Relaxed structures: P-3m1 MgBr2(0001) on Ibam SiS2(110)

12 cells of MgBr2(0001) on 5 of SiS2(110), with [5-4-10] along [1-13]; the film is strained by +2.0% and −1.9% in the plane and +0.5% along its normal. The learned potential PET-MAD placed the film on the substrate, for up to three pairs of terminations. DFT then relaxed up to 6 Å on each side of the interface, with the rest of the substrate held and the rest of the film rigid, and the same atoms of each slab alone.

The interface (72 Br, 36 Mg, 80 S and 40 Si atoms), relaxed in r2SCAN+rVV10:
228
Lattice="-8.2868 -5.5059 0 11.0491 -11.0119 0 0 0 50.4" pbc="T T F"
S 2.759 -13.888 7.045
S -0.003 -8.382 7.045
S 5.522 -8.382 7.045
S -2.765 -2.876 7.045
S 2.76 -2.876 7.045
S -0.004 -11.992 8.277
S 5.52 -11.992 8.277
S -2.766 -6.486 8.277
S 2.758 -6.486 8.277
S -0.004 -0.98 8.277
Si 1.38 -13.575 8.639
Si 4.139 -13.576 8.64
Si 6.904 -13.575 8.639
Si -4.148 -8.07 8.64
Si -1.383 -8.069 8.639
Si 1.377 -8.07 8.64
Si 4.142 -8.069 8.639
Si 6.901 -8.07 8.64
Si -1.386 -2.564 8.64
Si 1.38 -2.564 8.639
S -2.764 -9.66 8.979
S 2.76 -9.66 8.979
S 8.285 -9.66 8.979
S -5.526 -4.154 8.979
S -0.002 -4.154 8.979
S 2.759 -13.256 10.232
S -5.528 -7.75 10.232
S -0.003 -7.75 10.232
S 5.521 -7.75 10.232
S -2.766 -2.244 10.232
S 0 -11.245 11.917
S 5.524 -11.245 11.917
S -2.762 -5.739 11.917
S 2.762 -5.739 11.917
S 0 -0.233 11.917
S -2.762 -9.3 13.06
S 2.762 -9.3 13.06
S 8.287 -9.3 13.06
S -5.524 -3.793 13.06
S 0 -3.793 13.06
Si -1.381 -10.864 13.495
Si 1.381 -10.864 13.495
Si 4.143 -10.864 13.495
Si 6.906 -10.864 13.495
Si 9.668 -10.864 13.495
Si -6.906 -5.358 13.495
Si -4.143 -5.358 13.495
Si -1.381 -5.358 13.495
Si 1.381 -5.358 13.495
Si 4.143 -5.358 13.495
S 2.762 -12.428 13.93
S 8.287 -12.428 13.93
S -5.524 -6.922 13.93
S 0 -6.922 13.93
S 5.524 -6.922 13.93
S 2.762 -15.988 15.073
S 0 -10.482 15.073
S 5.524 -10.482 15.073
S -2.762 -4.976 15.073
S 2.762 -4.976 15.073
S 5.524 -14.072 16.727
S -2.762 -8.566 16.727
S 2.762 -8.566 16.727
S 8.287 -8.566 16.727
S 0 -3.06 16.727
S 2.762 -12.127 17.871
S 8.287 -12.127 17.871
S -5.524 -6.621 17.871
S 0 -6.621 17.871
S 5.525 -6.621 17.871
Si 1.381 -13.691 18.305
Si 4.143 -13.691 18.305
Si 6.906 -13.691 18.305
Si -4.143 -8.185 18.305
Si -1.381 -8.185 18.305
Si 1.381 -8.185 18.305
Si 4.143 -8.185 18.305
Si 6.906 -8.185 18.305
Si -1.381 -2.679 18.305
Si 1.381 -2.679 18.305
S 2.762 -15.255 18.74
S 0 -9.749 18.74
S 5.524 -9.749 18.74
S -2.762 -4.243 18.74
S 2.762 -4.243 18.74
S 0 -13.298 19.88
S 5.525 -13.304 19.88
S -2.764 -7.796 19.881
S 2.763 -7.798 19.883
S 0 -2.289 19.881
S 2.717 -11.315 21.548
S 8.354 -11.3 21.504
S 0.023 -5.809 21.537
S -5.523 -5.809 21.573
S 5.576 -5.792 21.596
S 5.513 -9.404 22.679
S 2.795 -14.867 22.818
S -2.749 -3.872 22.753
S 2.798 -3.874 22.763
S 0.023 -9.381 22.899
Si 6.921 -10.964 23.047
Si 4.156 -11 23.088
Si 9.681 -10.94 23.142
Si -4.119 -5.464 23.141
Si -1.354 -5.442 23.125
Si 1.402 -5.444 23.123
Si -1.367 -10.967 23.224
Si 1.4 -10.987 23.199
Si -6.882 -5.452 23.183
Si 4.163 -5.465 23.159
S 5.563 -12.562 23.436
S -2.724 -7.025 23.541
S 2.765 -7.031 23.537
S 0.01 -12.548 23.615
S 0.005 -1.501 23.591
S 2.843 -10.703 24.736
S 8.242 -10.586 24.665
S -5.472 -5.129 24.747
S 0.025 -5.058 24.696
S -2.784 -10.65 24.78
Br 1.519 -12.869 27.877
Br 5.204 -11.934 27.85
Br -1.215 -10.095 27.895
Br 2.421 -9.164 27.909
Br 6.125 -8.272 27.855
Br -4.011 -7.353 27.851
Br -0.332 -6.462 27.921
Br 3.347 -5.514 27.854
Br -6.812 -4.591 27.915
Br -3.084 -3.68 27.855
Br 0.59 -2.765 27.872
Br 8.908 -11.034 27.959
Mg 2.13 -14.987 29.445
Mg 5.816 -14.068 29.365
Mg -0.623 -12.243 29.371
Mg 3.052 -11.32 29.369
Mg 6.729 -10.403 29.386
Mg -3.394 -9.481 29.358
Mg 0.292 -8.568 29.44
Mg 3.979 -7.643 29.374
Mg -6.16 -6.741 29.379
Mg -2.483 -5.821 29.375
Mg 1.21 -4.899 29.382
Mg -1.545 -2.159 29.41
Br 3.686 -13.44 30.885
Br 7.345 -12.554 30.878
Br 0.92 -10.721 30.889
Br 4.597 -9.788 30.866
Br 8.262 -8.861 30.892
Br -1.872 -7.959 30.888
Br 1.847 -7.021 30.895
Br 5.518 -6.114 30.857
Br -4.614 -5.201 30.861
Br -0.933 -4.293 30.878
Br 2.758 -3.368 30.864
Br 0.007 -0.631 30.912
Br 1.612 -12.765 34.135
Br 5.295 -11.847 34.135
Br 8.978 -10.93 34.135
Br -1.15 -10.012 34.135
Br 2.533 -9.094 34.135
Br 6.216 -8.177 34.135
Br -3.913 -7.259 34.135
Br -0.229 -6.341 34.135
Br 3.453 -5.424 34.135
Br -6.675 -4.506 34.135
Br -2.992 -3.588 34.135
Br 0.691 -2.671 34.135
Mg 2.229 -14.903 35.633
Mg 5.912 -13.985 35.633
Mg -0.534 -12.15 35.633
Mg 3.149 -11.232 35.633
Mg 6.832 -10.314 35.633
Mg -3.296 -9.397 35.633
Mg 0.387 -8.479 35.633
Mg 4.07 -7.561 35.633
Mg -6.058 -6.644 35.633
Mg -2.375 -5.726 35.633
Mg 1.308 -4.808 35.633
Mg -1.454 -2.055 35.633
Br 3.765 -13.37 37.131
Br 7.448 -12.453 37.131
Br 1.003 -10.617 37.131
Br 4.686 -9.7 37.131
Br 8.369 -8.782 37.131
Br -1.759 -7.864 37.131
Br 1.924 -6.947 37.131
Br 5.607 -6.029 37.131
Br -4.521 -5.112 37.131
Br -0.839 -4.194 37.131
Br 2.845 -3.276 37.131
Br 0.082 -0.523 37.131
Br 1.703 -12.674 40.357
Br 5.386 -11.757 40.357
Br 9.069 -10.839 40.357
Br -1.059 -9.921 40.357
Br 2.624 -9.004 40.357
Br 6.307 -8.086 40.357
Br -3.821 -7.168 40.357
Br -0.138 -6.251 40.357
Br 3.545 -5.333 40.357
Br -6.584 -4.415 40.357
Br -2.901 -3.498 40.357
Br 0.782 -2.58 40.357
Mg 2.323 -14.804 41.851
Mg 6.006 -13.887 41.851
Mg -0.44 -12.051 41.851
Mg 3.243 -11.134 41.851
Mg 6.926 -10.216 41.851
Mg -3.202 -9.298 41.851
Mg 0.481 -8.381 41.851
Mg 4.164 -7.463 41.851
Mg -5.964 -6.545 41.851
Mg -2.281 -5.628 41.851
Mg 1.402 -4.71 41.851
Mg -1.36 -1.957 41.851
Br 3.864 -13.271 43.355
Br 7.547 -12.354 43.355
Br 1.102 -10.518 43.355
Br 4.785 -9.601 43.355
Br 8.468 -8.683 43.355
Br -1.66 -7.766 43.355
Br 2.023 -6.848 43.355
Br 5.706 -5.93 43.355
Br -4.423 -5.013 43.355
Br -0.74 -4.095 43.355
Br 2.943 -3.177 43.355
Br 0.181 -0.424 43.355

The strained slab of P-3m1 MgBr2(0001) alone (72 Br and 36 Mg atoms), relaxed in r2SCAN+rVV10:
108
Lattice="-8.2868 -5.5059 0 11.0491 -11.0119 0 0 0 28.8" pbc="T T F"
Br 1.513 -12.86 6.658
Br 5.196 -11.943 6.658
Br 8.879 -11.024 6.657
Br -1.248 -10.107 6.66
Br 2.435 -9.19 6.659
Br 6.117 -8.271 6.658
Br -4.01 -7.353 6.659
Br -0.328 -6.436 6.658
Br 3.355 -5.518 6.658
Br -6.772 -4.601 6.657
Br -3.089 -3.683 6.658
Br 0.593 -2.765 6.658
Mg 2.132 -14.992 8.161
Mg 5.815 -14.074 8.162
Mg -0.631 -12.24 8.162
Mg 3.052 -11.321 8.162
Mg 6.735 -10.403 8.161
Mg -3.392 -9.486 8.162
Mg 0.291 -8.567 8.162
Mg 3.973 -7.65 8.162
Mg -6.155 -6.733 8.162
Mg -2.471 -5.815 8.162
Mg 1.211 -4.897 8.163
Mg -1.551 -2.143 8.162
Br 3.675 -13.46 9.658
Br 7.358 -12.541 9.659
Br 0.913 -10.706 9.659
Br 4.596 -9.789 9.659
Br 8.279 -8.871 9.659
Br -1.848 -7.954 9.658
Br 1.835 -7.035 9.66
Br 5.517 -6.119 9.659
Br -4.611 -5.201 9.659
Br -0.928 -4.281 9.66
Br 2.755 -3.365 9.66
Br -0.006 -0.612 9.66
Br 1.612 -12.765 12.923
Br 5.295 -11.847 12.923
Br 8.978 -10.93 12.923
Br -1.15 -10.012 12.923
Br 2.533 -9.094 12.923
Br 6.216 -8.177 12.923
Br -3.913 -7.259 12.923
Br -0.229 -6.341 12.923
Br 3.453 -5.424 12.923
Br -6.675 -4.506 12.923
Br -2.992 -3.588 12.923
Br 0.691 -2.671 12.923
Mg 2.229 -14.903 14.421
Mg 5.912 -13.985 14.421
Mg -0.534 -12.15 14.421
Mg 3.149 -11.232 14.421
Mg 6.832 -10.314 14.421
Mg -3.296 -9.397 14.421
Mg 0.387 -8.479 14.421
Mg 4.07 -7.561 14.421
Mg -6.058 -6.644 14.421
Mg -2.375 -5.726 14.421
Mg 1.308 -4.808 14.421
Mg -1.454 -2.055 14.421
Br 3.765 -13.37 15.919
Br 7.448 -12.453 15.919
Br 1.003 -10.617 15.919
Br 4.686 -9.7 15.919
Br 8.369 -8.782 15.919
Br -1.759 -7.864 15.919
Br 1.924 -6.947 15.919
Br 5.607 -6.029 15.919
Br -4.521 -5.112 15.919
Br -0.839 -4.194 15.919
Br 2.845 -3.276 15.919
Br 0.082 -0.523 15.919
Br 1.703 -12.674 19.144
Br 5.386 -11.757 19.144
Br 9.069 -10.839 19.144
Br -1.059 -9.921 19.144
Br 2.624 -9.004 19.144
Br 6.307 -8.086 19.144
Br -3.821 -7.168 19.144
Br -0.138 -6.251 19.144
Br 3.545 -5.333 19.144
Br -6.584 -4.415 19.144
Br -2.901 -3.498 19.144
Br 0.782 -2.58 19.144
Mg 2.323 -14.804 20.639
Mg 6.006 -13.887 20.639
Mg -0.44 -12.051 20.639
Mg 3.243 -11.134 20.639
Mg 6.926 -10.216 20.639
Mg -3.202 -9.298 20.639
Mg 0.481 -8.381 20.639
Mg 4.164 -7.463 20.639
Mg -5.964 -6.545 20.639
Mg -2.281 -5.628 20.639
Mg 1.402 -4.71 20.639
Mg -1.36 -1.957 20.639
Br 3.864 -13.271 22.143
Br 7.547 -12.354 22.143
Br 1.102 -10.518 22.143
Br 4.785 -9.601 22.143
Br 8.468 -8.683 22.143
Br -1.66 -7.766 22.143
Br 2.023 -6.848 22.143
Br 5.706 -5.93 22.143
Br -4.423 -5.013 22.143
Br -0.74 -4.095 22.143
Br 2.943 -3.177 22.143
Br 0.181 -0.424 22.143
